Relaxed surfaces of SrNiCuP2 (I-4m2)

Miller indices refer to the conventional cell with roughly a = 4.0 Å, c = 9.8 Å. A slab's termination, or an adsorbate's site, needn't be the most stable one. Unless it was free, the lattice is the bulk crystal's, which may come from another functional.

A (103) slab (6 Cu, 6 Ni, 12 P and 6 Sr atoms), relaxed in r2SCAN with the first 10 atoms held:
30
Lattice="4.0419 0 0 -2.021 7.7653 0 0 0 29.2901" pbc="T T F"
Ni 0 2.969 12.751
P 0 0.643 13.079
Sr 0 6.063 13.382
P 2.021 3.718 13.686
Cu 2.021 1.391 14.014
Ni 2.021 7.579 15.276
P 2.021 5.253 15.604
Sr 0 2.907 15.908
P 2.021 0.562 16.211
Cu 0 6.001 16.539
Ni 2.021 1.382 8.135
Sr 2.021 4.643 8.131
P 0 6.894 8.117
P 0 2.32 8.519
Cu -2.021 7.764 8.707
Ni -0.001 6.028 10.285
P -0.001 3.763 10.472
Sr 2.021 1.395 10.877
P 2.02 6.841 11.096
Cu 2.02 4.509 11.423
Ni 2.022 4.444 17.865
P 2.021 2.134 18.186
Sr 2.021 7.551 18.38
P 0 5.193 18.787
Cu 0 2.89 19.069
Ni 2.021 1.277 20.4
P 0 6.675 20.669
P 0 2.086 21.244
Sr 2.021 4.335 21.151
Cu 2.021 7.613 21.21

A (112) slab (6 Cu, 6 Ni, 12 P and 6 Sr atoms), relaxed in r2SCAN:
30
Lattice="5.6311 0 0 0 5.7162 0 0 0 28.9599" pbc="T T F"
P 3.107 5.65 7.749
Sr 4.157 2.85 8.093
Cu 1.394 1.232 8.551
Ni 1.35 4.499 8.639
P 5.108 5.715 8.91
P 1.605 2.87 10.063
Ni 5.501 1.45 10.719
Cu 5.491 4.292 10.749
Sr 2.748 0.007 10.888
P 3.797 2.853 11.366
P 0.198 0.004 12.612
Sr 1.273 2.862 13.217
Cu 4.102 1.457 13.261
Ni 4.092 4.263 13.26
P 2.346 0.01 13.889
P 4.393 2.868 15.071
Sr 5.466 0.004 15.743
Ni 2.647 1.405 15.7
Cu 2.637 4.315 15.699
P 0.91 2.862 16.348
P 2.942 5.712 17.594
Sr 3.991 2.865 18.072
Cu 1.248 1.434 18.211
Ni 1.238 4.308 18.241
P 5.134 0.012 18.897
P 1.631 2.857 20.05
Ni 5.389 1.641 20.321
Cu 5.345 4.09 20.409
Sr 2.582 5.708 20.867
P 3.632 2.792 21.211

A (104) slab (10 Cu, 10 Ni, 20 P and 10 Sr atoms), relaxed in r2SCAN with the first 15 atoms held:
50
Lattice="4.0419 0 0 0 18.8563 0 0 0 25.8002" pbc="T T F"
P 2.021 6.094 11.847
Cu 2.021 3.745 11.86
Sr 0 8.459 11.86
P 2.021 10.824 11.873
Ni 2.021 13.173 11.86
Ni 0 2.012 12.9
Cu 0 11.441 12.9
P 0 13.79 12.887
Sr 2.021 16.155 12.9
P 0 18.52 12.913
Cu 2.021 0.28 13.94
P 2.021 2.629 13.927
Sr 0 4.994 13.94
Ni 2.021 9.708 13.94
P 2.021 7.359 13.953
Cu 0 18.454 7.609
Ni 2.021 0.999 7.653
P 0 1.843 7.735
P 2.021 17.672 8.02
Sr 2.021 4.191 8.635
P 0 6.568 8.961
Cu 2.021 7.486 8.994
Ni 0 8.847 9.136
P 2.021 9.716 9.601
Sr 0 12.066 9.603
P 2.021 14.319 9.873
Ni 2.021 16.581 9.896
Sr 2.021 0.801 10.6
Cu 0 15.037 10.727
P 0 3.154 10.91
Ni 0 5.42 10.92
P 0 17.34 10.861
Sr 2.021 12.703 14.929
Cu 0 7.99 14.971
P 0 10.317 14.991
P 0 15.048 14.999
Ni 0 17.405 14.999
Cu 2.021 15.711 15.952
Sr 0 1.54 16.099
P 2.021 3.887 16.123
Ni 2.021 6.233 16.14
P 2.021 18.052 16.057
Cu 0 4.725 16.767
P 0 6.943 17.031
P 0 11.556 17.084
Ni 0 13.919 17.119
Sr 2.021 9.189 17.22
Cu 2.021 12.416 17.744
P 2.021 14.639 18.034
Sr 0 16.814 18.094
